Relaxed structures: P63mc CdS(10-10) on P63mc CdSe(10-10)

1 cell of CdS(10-10) on 1 of CdSe(10-10), with [1-210] along [1-210]; the film is strained by +4.3% and +4.3% in the plane and −4.7% along its normal. The learned potential PET-MAD placed the film on the substrate, for up to three pairs of terminations. DFT then relaxed up to 6 Å on each side of the interface, with the rest of the substrate held and the rest of the film rigid, and the same atoms of each slab alone.

The strained slab of P63mc CdS(10-10) alone (12 Cd and 12 S atoms), relaxed in r2SCAN+rVV10:
24
Lattice="4.3285 0 0 0 7.0487 0 0 0 32" pbc="T T F"
S 2.178 4.205 6.886
Cd 2.183 6.561 7.489
S 0.017 0.769 7.943
Cd 0.013 3.431 7.93
S 0.011 4.344 10.375
Cd 0.016 6.928 10.374
S 2.18 0.837 11.359
Cd 2.174 3.443 11.401
Cd 2.179 6.968 13.739
S 2.174 4.361 13.783
S 0.015 0.837 14.785
Cd 0.009 3.443 14.828
S 0.01 4.361 17.209
Cd 0.015 6.968 17.165
S 2.18 0.837 18.212
Cd 2.174 3.443 18.253
S 2.174 4.361 20.635
Cd 2.179 6.968 20.591
S 0.015 0.818 21.622
Cd 0.01 3.402 21.617
S 0.011 4.285 24.053
Cd 0.015 6.95 24.064
Cd 2.175 3.026 24.508
S 2.179 0.672 25.113
